Relaxed structures from a DFT study of interstitial H in amorphous In-Ga oxide (In:Ga = 1:2)

They can include metastable forms and reference structures, such as a clean host or a free molecule. Learned potentials proposed many of the starting structures, and made any amorphous part.

A periodic cell (Ga48HIn24O108, charge -1), relaxed in r2SCAN:
181
Lattice="13.0972 0 0 0 13.0972 0 0 0 13.0972" pbc="T T T"
O 1.081 3.311 0.041
O 10.672 9.426 0.114
O 0.757 6.132 0.191
O 3.153 8.949 0.314
Ga 10.276 11.224 0.311
O 8.393 10.863 0.432
Ga 13.05 1.897 0.564
O 0.74 10.531 0.564
O 11.253 12.785 0.639
In 4.477 0.036 0.722
O 3.498 5.421 0.85
O 5.722 11.428 0.83
Ga 2.858 3.467 0.87
O 6.714 5.755 1.104
Ga 8.441 6.128 1.212
O 6.295 1.266 1.302
O 12.774 8.22 1.312
O 3.256 1.679 1.37
O 0.742 0.554 1.47
O 11.569 2.42 1.609
Ga 11.112 4.189 1.573
O 9.114 7.862 1.718
In 10.034 0.989 1.913
O 9.369 4.643 1.896
Ga 0.088 6.548 2.008
In 1.809 9.153 2.035
Ga 7.045 10.862 1.957
In 12.92 11.818 1.993
In 11.015 8.79 2.35
O 10.995 10.904 2.342
O 3.247 12.259 2.328
O 6.795 9.079 2.369
O 12.579 4.852 2.543
Ga 2.21 0.678 2.566
Ga 3.085 5.768 2.625
O 1.76 7.055 2.64
O 2.529 3.976 2.711
Ga 6.733 2.019 2.877
O 8.529 1.652 3.237
O 3.573 9.448 3.153
O 8.237 11.85 3.201
O 6.669 3.777 3.33
O 11.734 7.148 3.421
Ga 8.206 8.316 3.35
O 0.682 10.291 3.368
O 4.593 6.315 3.494
Ga 8.334 4.584 3.562
O 10.792 0.197 3.725
O 8.17 6.392 3.687
In 5.198 8.316 3.715
Ga 3.908 11.173 3.652
O 5.73 11.196 3.71
Ga 10.036 11.477 3.894
O 0.406 12.825 3.895
O 9.636 9.416 4.02
O 5.906 0.943 4.166
O 2.667 1.284 4.227
O 0.333 2.626 4.283
Ga 13.01 4.414 4.316
Ga 2.26 3.146 4.438
Ga 6.88 12.399 4.39
O 9.599 3.886 4.615
Ga 12.367 1.084 4.662
In 5.377 4.796 4.786
O 7.033 8.233 4.836
Ga 1.069 11.365 4.83
Ga 9.262 2.052 4.903
O 4.063 3.224 5.029
O 1.6 4.856 5.02
Ga 4.304 1.385 5.051
Ga 11.231 6.81 5.139
O 2.919 11.571 5.2
O 10.997 2.113 5.536
O 11.876 5.123 5.575
Ga 7.873 6.65 5.669
O 4.824 9.091 5.731
O 10.605 11.359 5.708
O 7.184 4.943 5.804
O 9.614 7.202 5.922
O 2.012 7.897 5.991
O 11.954 8.221 6.111
O 7.336 12.571 6.112
O 4.498 6.008 6.241
O 8.098 2.063 6.311
Ga 10.731 3.825 6.335
In 10.046 9.331 6.266
O 12.823 0.4 6.397
O 0.556 10.574 6.402
O 4.575 0.326 6.55
Ga 0.504 8.749 6.533
Ga 6.517 9.114 6.526
In 2.492 5.851 6.671
O 8.124 10.043 6.694
Ga 3.437 8.785 6.832
Ga 6.542 1.038 6.858
O 2.25 2.365 6.96
O 5.805 2.728 7.005
Ga 3.403 12.026 7.022
Ga 11.338 12.495 6.995
O 7.069 7.457 7.218
Ga 7.545 3.694 7.343
O 9.347 4.521 7.34
Ga 1.056 1.134 7.515
Ga 7.481 11.494 7.715
O 10.323 0.706 7.813
O 11.773 3.346 7.93
O 3.227 10.329 7.861
O 5.964 10.408 7.942
O 1.921 12.661 7.918
In 3.997 2.752 8.018
O 1.204 5.24 8.23
In 5.419 6.332 8.158
O 3.511 7.51 8.199
O 10.24 9.041 8.375
O 6.716 0.098 8.473
O 11.503 6.063 8.528
O 0.663 8.727 8.471
O 11.901 11.58 8.483
O 3.891 4.787 8.56
In 0.783 10.979 8.607
O 6.912 4.966 8.682
Ga 9.624 5.732 8.701
Ga 12.664 4.678 8.836
Ga 11.425 1.771 8.855
O 7.957 2.739 9.038
O 0.128 1.393 9.142
In 8.308 7.94 9.104
O 8.732 11.708 9.113
In 8.677 0.834 9.236
In 11.862 7.96 9.27
Ga 4.832 10.431 9.405
O 6.175 7.983 9.477
O 4.148 12.259 9.492
O 4.805 1.863 9.688
Ga 2.422 4.875 9.652
In 2.336 8.156 9.805
In 10.479 10.687 9.786
Ga 5.655 0.189 10.142
O 2.374 3.13 10.17
Ga 7.629 4.16 10.236
O 10.377 1.487 10.345
O 9.512 4.758 10.361
O 13.001 4.01 10.582
O 3.934 9.329 10.6
O 12.041 9.594 10.56
O 1.497 11.179 10.557
Ga 0.809 2.13 10.738
O 1.972 6.253 10.712
O 8.774 9.413 10.794
O 5.953 11.124 10.848
Ga 2.818 12.429 10.783
O 7.462 0.322 10.98
Ga 3.785 2.16 11.212
O 7.065 5.975 11.207
O 11.72 6.892 11.195
Ga 5.914 7.512 11.19
O 2.256 0.979 11.327
In 7.941 11.354 11.272
O 1.332 8.596 11.631
O 10.098 11.946 11.582
Ga 10.417 5.685 11.669
O 4.507 6.503 11.695
O 6.914 3.499 11.822
H 7.854 6.15 11.781
O 5.031 0.783 11.935
Ga 10.721 0.691 11.985
O 12.521 1.448 11.963
Ga 0.125 4.769 12.274
In 12.431 8.563 12.347
Ga 1.923 10.275 12.266
O 3.33 11.584 12.41
O 4.054 3.433 12.499
O 6.503 8.668 12.486
In 4.903 10.064 12.538
In 7.197 1.628 12.573
O 9.111 6.593 12.597
In 2.669 6.941 12.653
In 5.527 4.949 12.765
In 8.628 8.713 12.819
O 11.428 4.705 12.914
O 9.263 1.326 13.092

A periodic cell (Ga48HIn24O108, charge -1), relaxed in HSE06:
181
Lattice="13.0972 0 0 0 13.0972 0 0 0 13.0972" pbc="T T T"
O 1.075 3.308 0.062
O 10.666 9.436 0.111
O 0.763 6.125 0.181
O 3.15 8.936 0.301
Ga 10.266 11.229 0.297
O 8.389 10.861 0.424
Ga 13.05 1.889 0.575
O 0.763 10.538 0.581
O 11.243 12.778 0.641
In 4.51 0.041 0.716
O 5.72 11.417 0.835
Ga 2.864 3.481 0.864
O 3.489 5.425 0.852
O 6.726 5.714 1.098
Ga 8.438 6.138 1.209
O 6.308 1.281 1.286
O 3.268 1.685 1.339
O 12.75 8.215 1.288
O 0.73 0.559 1.51
O 11.561 2.429 1.595
Ga 11.108 4.197 1.563
O 9.103 7.873 1.71
In 10.042 0.994 1.911
O 9.373 4.661 1.895
Ga 0.087 6.56 1.992
In 1.825 9.152 2.025
Ga 7.046 10.856 1.958
In 12.925 11.807 2.005
In 11.005 8.794 2.336
O 3.278 12.28 2.315
O 6.793 9.081 2.389
O 11.01 10.901 2.357
Ga 2.244 0.692 2.531
O 12.561 4.872 2.539
Ga 3.088 5.779 2.62
O 1.758 7.063 2.624
O 2.529 3.986 2.703
Ga 6.737 2.02 2.872
O 3.59 9.446 3.136
O 8.533 1.666 3.22
O 8.227 11.841 3.207
O 6.667 3.773 3.34
O 11.738 7.174 3.415
Ga 8.208 8.317 3.356
O 0.716 10.292 3.352
Ga 8.326 4.589 3.55
O 4.573 6.321 3.534
Ga 3.906 11.172 3.632
O 10.762 0.209 3.728
O 8.169 6.394 3.681
In 5.202 8.318 3.721
O 5.721 11.195 3.717
Ga 10.037 11.483 3.893
O 0.345 12.793 3.925
O 9.634 9.417 4.014
O 5.903 0.94 4.148
O 2.659 1.285 4.204
O 0.328 2.629 4.278
Ga 13.001 4.412 4.303
Ga 2.259 3.15 4.409
Ga 6.869 12.396 4.39
O 9.578 3.893 4.616
Ga 12.363 1.086 4.674
In 5.367 4.783 4.797
O 7.03 8.224 4.838
Ga 1.061 11.352 4.826
Ga 9.256 2.063 4.891
Ga 4.297 1.378 5.04
O 4.06 3.209 4.994
O 1.586 4.849 5.013
Ga 11.231 6.827 5.126
O 2.909 11.563 5.175
O 10.99 2.129 5.524
O 11.865 5.131 5.55
Ga 7.873 6.648 5.668
O 4.826 9.046 5.744
O 10.601 11.36 5.712
O 7.167 4.952 5.805
O 9.612 7.212 5.903
O 1.995 7.906 6.012
O 11.947 8.229 6.11
O 7.323 12.567 6.112
O 8.089 2.062 6.295
Ga 10.735 3.832 6.328
O 4.452 5.9 6.299
In 10.036 9.334 6.263
O 12.814 0.433 6.423
O 0.562 10.576 6.407
O 4.576 0.3 6.515
Ga 6.519 9.1 6.534
In 2.443 5.875 6.645
Ga 0.488 8.761 6.552
O 8.118 10.042 6.687
Ga 3.436 8.782 6.847
Ga 6.541 1.033 6.856
O 2.288 2.351 7.005
O 5.803 2.718 7.001
Ga 3.388 12.021 6.986
Ga 11.34 12.497 6.997
O 7.06 7.444 7.218
Ga 7.555 3.691 7.335
O 9.356 4.524 7.333
Ga 1.072 1.135 7.532
Ga 7.476 11.489 7.711
O 10.326 0.705 7.819
O 3.248 10.339 7.843
O 11.774 3.359 7.935
O 1.917 12.647 7.903
In 4.025 2.789 8.034
O 5.981 10.386 7.962
O 1.245 5.208 8.233
In 5.418 6.308 8.173
O 3.501 7.503 8.201
O 10.238 9.047 8.369
O 6.718 0.101 8.472
O 11.528 6.067 8.542
O 0.653 8.742 8.484
O 11.899 11.578 8.483
In 0.774 10.991 8.616
O 3.98 4.765 8.71
O 6.939 4.96 8.672
Ga 9.646 5.724 8.699
Ga 11.428 1.778 8.848
Ga 12.688 4.678 8.84
O 7.97 2.728 9.026
O 0.13 1.41 9.146
In 8.303 7.919 9.105
O 8.728 11.712 9.108
In 8.682 0.83 9.238
In 11.843 7.972 9.273
Ga 4.836 10.447 9.411
O 6.186 7.934 9.484
O 4.16 12.261 9.517
O 4.787 1.864 9.694
Ga 2.45 4.884 9.68
In 2.338 8.169 9.806
In 10.469 10.688 9.776
Ga 5.652 0.211 10.137
O 2.357 3.153 10.237
Ga 7.641 4.15 10.223
O 10.384 1.475 10.339
O 9.515 4.766 10.361
O 12.998 4.022 10.59
O 3.936 9.329 10.586
O 12.017 9.599 10.559
O 1.504 11.184 10.552
Ga 0.809 2.128 10.748
O 1.991 6.281 10.706
O 8.766 9.416 10.788
Ga 2.829 12.425 10.797
O 5.96 11.1 10.863
O 7.455 0.319 10.977
Ga 3.779 2.166 11.222
O 7.062 5.959 11.221
O 11.692 6.92 11.193
Ga 5.92 7.501 11.201
O 2.259 0.974 11.319
In 7.939 11.352 11.256
O 1.319 8.61 11.625
O 10.091 11.948 11.575
Ga 10.411 5.7 11.669
O 4.518 6.503 11.729
O 6.926 3.484 11.804
H 7.849 6.139 11.785
O 5.028 0.783 11.932
Ga 10.72 0.69 11.983
O 12.524 1.447 11.974
Ga 0.122 4.754 12.288
In 12.42 8.57 12.334
Ga 1.921 10.273 12.267
O 3.334 11.567 12.411
O 4.071 3.438 12.508
O 6.504 8.665 12.487
In 4.907 10.06 12.534
In 7.217 1.63 12.566
O 9.102 6.603 12.595
In 2.671 6.938 12.649
In 5.543 4.939 12.752
In 8.63 8.721 12.808
O 11.424 4.72 12.91
O 9.269 1.32 13.093

A periodic cell (Ga48In24O108), relaxed in r2SCAN:
180
Lattice="13.0972 0 0 0 13.0972 0 0 0 13.0972" pbc="T T T"
O 9.219 1.315 0.018
O 1.081 3.276 0.1
Ga 8.267 5.647 0.189
O 0.867 6.11 0.202
O 3.189 8.956 0.336
Ga 10.294 11.27 0.341
Ga 13.017 1.868 0.548
O 8.401 10.928 0.452
O 0.772 10.536 0.599
O 11.258 12.85 0.639
In 4.413 13.086 0.746
O 5.719 11.406 0.815
O 3.514 5.338 0.918
Ga 2.809 3.421 0.954
O 12.721 8.196 1.205
O 6.181 1.25 1.31
O 6.857 5.403 1.282
Ga 11.068 4.217 1.398
O 9.268 4.535 1.413
O 0.735 0.553 1.466
O 3.253 1.67 1.466
O 11.54 2.453 1.569
O 9.248 8.121 1.748
In 9.997 1.027 1.93
Ga 0.11 6.594 1.955
Ga 7.017 10.826 1.972
In 12.909 11.837 2
In 1.809 9.184 2.055
O 10.973 10.927 2.295
In 11.088 8.82 2.386
O 6.768 9.042 2.385
O 3.179 12.243 2.362
O 12.426 4.974 2.481
Ga 2.158 0.674 2.624
O 1.777 7.081 2.609
Ga 3.059 5.76 2.664
O 2.424 3.994 2.785
Ga 6.57 2.001 2.892
Ga 8.034 4.77 2.901
O 8.332 1.441 3.204
O 3.54 9.44 3.213
O 8.203 11.776 3.229
O 6.497 3.748 3.348
Ga 8.247 8.252 3.286
O 4.612 6.319 3.443
O 0.634 10.309 3.376
O 12.029 7.392 3.599
O 10.752 0.19 3.709
O 8.235 6.379 3.716
In 5.201 8.32 3.705
Ga 3.875 11.172 3.683
O 5.695 11.22 3.668
Ga 9.999 11.437 3.884
O 0.358 12.868 3.913
O 9.677 9.443 4.09
O 5.79 0.941 4.215
O 9.22 3.893 4.163
Ga 12.992 4.48 4.208
O 2.584 1.313 4.281
O 0.247 2.679 4.262
Ga 6.848 12.419 4.355
Ga 2.176 3.164 4.532
Ga 12.248 1.155 4.623
Ga 9.014 2.089 4.779
In 5.316 4.832 4.81
O 7.059 8.17 4.817
Ga 1.008 11.391 4.837
Ga 4.207 1.416 5.101
O 3.989 3.268 5.127
O 1.521 4.896 5.069
Ga 11.334 6.953 5.204
O 2.865 11.595 5.213
O 10.796 2.284 5.338
O 11.773 5.162 5.418
Ga 7.945 6.598 5.649
Ga 10.331 4.072 5.662
O 4.891 9.226 5.71
O 10.579 11.372 5.71
O 9.659 7.253 5.875
O 6.983 5.066 5.994
O 2.075 7.949 6.001
O 7.187 12.575 6.112
O 4.484 6.219 6.169
O 7.976 2.099 6.275
In 10.009 9.351 6.267
O 12.677 0.523 6.382
Ga 6.594 9.111 6.391
O 0.492 10.605 6.414
O 11.985 8.149 6.506
O 4.474 0.389 6.626
Ga 0.582 8.796 6.567
O 8.107 10.147 6.611
In 2.514 5.876 6.682
Ga 6.439 1.058 6.841
Ga 3.543 8.78 6.828
O 2.183 2.328 6.942
O 9.258 4.59 7.038
Ga 3.323 12.04 7.025
Ga 11.247 12.534 6.968
O 5.759 2.749 7.134
Ga 7.433 3.746 7.341
O 7.176 7.545 7.278
Ga 1.007 1.074 7.471
Ga 7.483 11.561 7.709
O 10.263 0.77 7.781
O 3.472 10.363 7.842
O 1.804 12.574 7.919
In 3.901 2.71 8.081
In 5.46 6.331 8.105
O 1.175 5.316 8.245
O 3.606 7.569 8.233
O 6.267 10.173 8.255
O 11.502 3.391 8.374
O 3.807 4.818 8.367
O 9.974 8.952 8.416
O 6.716 0.153 8.475
O 0.753 8.75 8.485
O 11.779 11.639 8.478
O 11.34 5.909 8.609
Ga 9.96 4.415 8.71
In 0.596 10.942 8.747
O 6.808 4.913 8.805
Ga 11.43 1.637 8.923
Ga 12.701 4.72 8.91
O 8.393 3.018 9.002
In 11.784 7.897 9.026
In 7.911 8.681 9.005
O 0.14 1.386 9.122
O 8.732 11.746 9.089
In 8.642 0.91 9.217
Ga 4.797 10.487 9.402
O 4.121 12.303 9.497
Ga 2.443 4.882 9.62
O 4.865 1.875 9.717
O 6.232 7.689 9.659
In 2.384 8.173 9.819
In 10.421 10.694 9.831
O 2.462 3.095 10.03
Ga 5.647 0.173 10.186
O 12.076 9.591 10.306
O 10.339 1.431 10.375
Ga 7.587 4.331 10.382
O 9.482 4.889 10.428
O 0.103 4.026 10.606
O 3.943 9.388 10.617
O 1.462 11.209 10.611
Ga 0.84 2.139 10.707
O 2.158 6.263 10.721
O 8.716 9.52 10.818
Ga 2.799 12.437 10.806
O 5.955 11.208 10.865
O 7.461 0.391 10.956
O 11.946 6.948 11.017
Ga 3.813 2.137 11.22
O 2.254 1.004 11.328
Ga 6.132 7.326 11.402
In 7.929 11.448 11.39
Ga 10.616 5.837 11.528
O 1.368 8.617 11.637
O 10.08 11.979 11.593
O 7.231 5.827 11.674
O 6.847 3.414 11.832
O 12.518 1.468 11.926
O 4.622 6.481 11.903
Ga 10.706 0.695 12.019
O 5.01 0.754 11.966
In 12.445 8.636 12.212
Ga 0.236 4.744 12.311
Ga 1.961 10.274 12.306
O 3.338 11.595 12.421
O 3.957 3.388 12.525
O 6.595 8.678 12.54
In 4.938 10.035 12.512
In 7.159 1.577 12.629
O 9.509 6.795 12.614
In 2.734 6.949 12.694
O 11.516 4.725 12.77
In 5.424 4.82 12.923
In 8.719 8.758 12.907
O 10.748 9.552 13.014
